Relaxed surfaces of HfTaZn7O4N5 (Cc)

Miller indices refer to the conventional cell with roughly a = 9.8 Å, b = 17.3 Å, c = 5.4 Å, beta = 90.4°. A slab's termination, or an adsorbate's site, needn't be the most stable one. Unless it was free, the lattice is the bulk crystal's, which may come from another functional.

A (010) slab with C added as an adsorbate (1 C, 2 Hf, 10 N, 8 O, 2 Ta and 14 Zn atoms), relaxed in r2SCAN with the first 18 atoms held:
37
Lattice="5.3373 0 0 -0.0707 9.7956 0 0 0 21.844" pbc="T T F"
Hf 2.714 0.006 6.227
O 4.611 0 6.428
O 4.723 3.227 6.367
O 4.694 6.542 6.353
Zn 2.9 3.314 6.751
Zn 2.875 6.568 6.796
Zn 0.014 4.903 7.181
O 2.02 4.908 7.25
N 2.021 8.261 7.203
N 2.057 1.576 7.308
Zn 0.034 8.083 7.317
Zn 0.017 1.71 7.381
N 4.698 4.935 9.14
N 4.675 8.076 9.214
Zn 2.652 8.197 9.24
Ta 2.679 1.588 9.26
N 4.607 1.616 9.251
Zn 2.689 4.866 9.288
Zn 0.022 3.284 10.068
Ta -0.03 6.492 10.086
N 1.9 6.52 10.082
Zn -0.016 9.768 10.077
N 2.069 0.037 10.193
N 2.053 3.178 10.164
Zn 2.676 6.631 11.929
N 4.665 6.552 12.015
Zn 2.495 3.141 12.098
N 4.838 3.593 12.077
O 4.623 9.744 12.071
Zn 2.626 9.758 12.138
Zn 0.195 8.194 12.615
O 2 4.925 12.902
O 1.996 1.545 13.006
O 2.008 8.1 13.014
Zn 0.121 1.334 13.107
C 4.776 3.128 13.304
Hf 0.137 5.157 13.257

A (010) slab with C added as an adsorbate (1 C, 2 Hf, 10 N, 8 O, 2 Ta and 14 Zn atoms), relaxed in r2SCAN with the first 18 atoms held:
37
Lattice="5.3373 0 0 -0.0707 9.7956 0 0 0 21.844" pbc="T T F"
Hf 2.714 0.006 6.227
O 4.611 0 6.428
O 4.723 3.227 6.367
O 4.694 6.542 6.353
Zn 2.9 3.314 6.751
Zn 2.875 6.568 6.796
Zn 0.014 4.903 7.181
O 2.02 4.908 7.25
N 2.021 8.261 7.203
N 2.057 1.576 7.308
Zn 0.034 8.083 7.317
Zn 0.017 1.71 7.381
N 4.698 4.935 9.14
N 4.675 8.076 9.214
Zn 2.652 8.197 9.24
Ta 2.679 1.588 9.26
N 4.607 1.616 9.251
Zn 2.689 4.866 9.288
N 2.022 3.183 10.098
Zn 0.001 3.289 10.121
Ta -0.034 6.487 10.088
N 1.896 6.519 10.125
Zn -0.015 9.761 10.093
N 2.061 0.034 10.194
Zn 2.727 3.186 11.986
Zn 2.699 0.07 12.135
O 4.702 0.076 12.067
N 4.665 3.325 12.083
N 4.74 6.319 12.079
Zn 2.391 6.689 12.059
Zn 0.219 1.711 12.556
O 1.958 4.903 12.856
O 2.027 1.684 13.02
O 1.946 8.264 12.997
Zn 0.083 8.55 13.152
Hf 0.099 4.69 13.25
C 4.703 6.751 13.329

A (010) slab with C added as an adsorbate (1 C, 2 Hf, 10 N, 8 O, 2 Ta and 14 Zn atoms, net moment 2 μB), relaxed in r2SCAN with the first 18 atoms held:
37
Lattice="5.3373 0 0 -0.0707 9.7956 0 0 0 21.844" pbc="T T F"
Hf 2.714 0.006 6.227
O 4.611 0 6.428
O 4.723 3.227 6.367
O 4.694 6.542 6.353
Zn 2.9 3.314 6.751
Zn 2.875 6.568 6.796
Zn 0.014 4.903 7.181
O 2.02 4.908 7.25
N 2.021 8.261 7.203
N 2.057 1.576 7.308
Zn 0.034 8.083 7.317
Zn 0.017 1.71 7.381
N 4.698 4.935 9.14
N 4.675 8.076 9.214
Zn 2.652 8.197 9.24
Ta 2.679 1.588 9.26
N 4.607 1.616 9.251
Zn 2.689 4.866 9.288
N 2.039 3.18 10.146
Zn 0.013 3.305 10.119
Ta -0.028 6.483 10.092
N 1.908 6.506 10.118
Zn -0.027 9.764 10.068
N 2.057 0.036 10.19
Zn 2.638 6.733 11.948
Zn 2.719 3.092 12.022
N 4.659 6.512 12.01
Zn 2.687 0.018 12.147
O 4.69 0.022 12.091
N 4.711 3.365 12.09
Zn 0.187 1.687 12.583
Zn 0.141 8.22 12.633
O 2.004 1.622 13
O 1.967 8.175 12.98
Hf 4.6 4.915 13.249
C 2.408 4.932 13.577
O 1.22 4.962 14.027

A (010) slab (2 Hf, 10 N, 8 O, 2 Ta and 14 Zn atoms), relaxed in r2SCAN with the first 18 atoms held:
36
Lattice="5.3373 0 0 -0.0707 9.7956 0 0 0 21.844" pbc="T T F"
Hf 2.714 0.006 6.227
O 4.611 0 6.428
O 4.723 3.227 6.367
O 4.694 6.542 6.353
Zn 2.9 3.314 6.751
Zn 2.875 6.568 6.796
Zn 0.014 4.903 7.181
O 2.02 4.908 7.25
N 2.021 8.261 7.203
N 2.057 1.576 7.308
Zn 0.034 8.083 7.317
Zn 0.017 1.71 7.381
N 4.698 4.935 9.14
N 4.675 8.076 9.214
Zn 2.652 8.197 9.24
Ta 2.679 1.588 9.26
N 4.607 1.616 9.251
Zn 2.689 4.866 9.288
N 2.042 3.179 10.13
Zn 0.019 3.299 10.103
Ta -0.026 6.486 10.084
N 1.903 6.514 10.093
Zn -0.015 9.763 10.056
N 2.064 0.037 10.204
Zn 2.737 3.185 12.027
N 4.689 6.473 12.036
Zn 2.649 6.607 11.963
O 4.724 0.01 12.094
N 4.724 3.362 12.14
Zn 2.717 0.004 12.162
Zn 0.241 1.669 12.547
Zn 0.195 8.212 12.594
O 1.907 4.896 12.918
O 2.059 1.643 12.99
O 2.019 8.124 12.977
Hf 0.009 4.903 13.116

A (010) slab (2 Hf, 10 N, 8 O, 2 Ta and 14 Zn atoms), relaxed in HSE06+D4 with the first 18 atoms held:
36
Lattice="5.3373 0 0 -0.0707 9.7956 0 0 0 21.844" pbc="T T F"
Hf 2.714 0.006 6.227
O 4.611 0 6.428
O 4.723 3.227 6.367
O 4.694 6.542 6.353
Zn 2.9 3.314 6.751
Zn 2.875 6.568 6.796
Zn 0.014 4.903 7.181
O 2.02 4.908 7.25
N 2.021 8.261 7.203
N 2.057 1.576 7.308
Zn 0.034 8.083 7.317
Zn 0.017 1.71 7.381
N 4.698 4.935 9.14
N 4.675 8.076 9.214
Zn 2.652 8.197 9.24
Ta 2.679 1.588 9.26
N 4.607 1.616 9.251
Zn 2.689 4.866 9.288
Zn -0.017 9.764 10.044
N 2.045 3.173 10.118
Zn 0.02 3.299 10.092
Ta -0.024 6.485 10.065
N 1.896 6.514 10.082
N 2.066 0.045 10.193
Zn 2.653 6.609 11.945
Zn 2.744 3.183 12.015
N 4.7 6.472 12.008
O 4.732 0.009 12.076
N 4.735 3.363 12.133
Zn 2.729 0.006 12.151
Zn 0.249 1.663 12.53
Zn 0.2 8.214 12.573
O 1.916 4.9 12.907
O 2.065 1.644 12.974
O 2.021 8.125 12.955
Hf 0.022 4.906 13.086

A (010) slab with C added as an adsorbate (1 C, 2 Hf, 10 N, 8 O, 2 Ta and 14 Zn atoms), relaxed in HSE06+D4 with the first 18 atoms held:
37
Lattice="5.3373 0 0 -0.0707 9.7956 0 0 0 21.844" pbc="T T F"
Hf 2.714 0.006 6.227
O 4.611 0 6.428
O 4.723 3.227 6.367
O 4.694 6.542 6.353
Zn 2.9 3.314 6.751
Zn 2.875 6.568 6.796
Zn 0.014 4.903 7.181
O 2.02 4.908 7.25
N 2.021 8.261 7.203
N 2.057 1.576 7.308
Zn 0.034 8.083 7.317
Zn 0.017 1.71 7.381
N 4.698 4.935 9.14
N 4.675 8.076 9.214
Zn 2.652 8.197 9.24
Ta 2.679 1.588 9.26
N 4.607 1.616 9.251
Zn 2.689 4.866 9.288
N 2.056 3.172 10.148
Zn 0.02 3.283 10.055
Ta -0.028 6.49 10.068
N 1.893 6.52 10.072
Zn -0.019 9.772 10.067
N 2.069 0.045 10.182
Zn 2.681 6.628 11.912
N 4.676 6.547 11.986
Zn 2.47 3.142 12.085
N 4.862 3.603 12.064
Zn 2.637 9.758 12.126
O 4.629 9.751 12.062
Zn 0.198 8.198 12.571
O 2.003 4.931 12.894
O 2.012 1.543 12.998
O 2.004 8.097 12.987
Zn 0.138 1.336 13.089
Hf 0.143 5.164 13.238
C 4.795 3.141 13.283
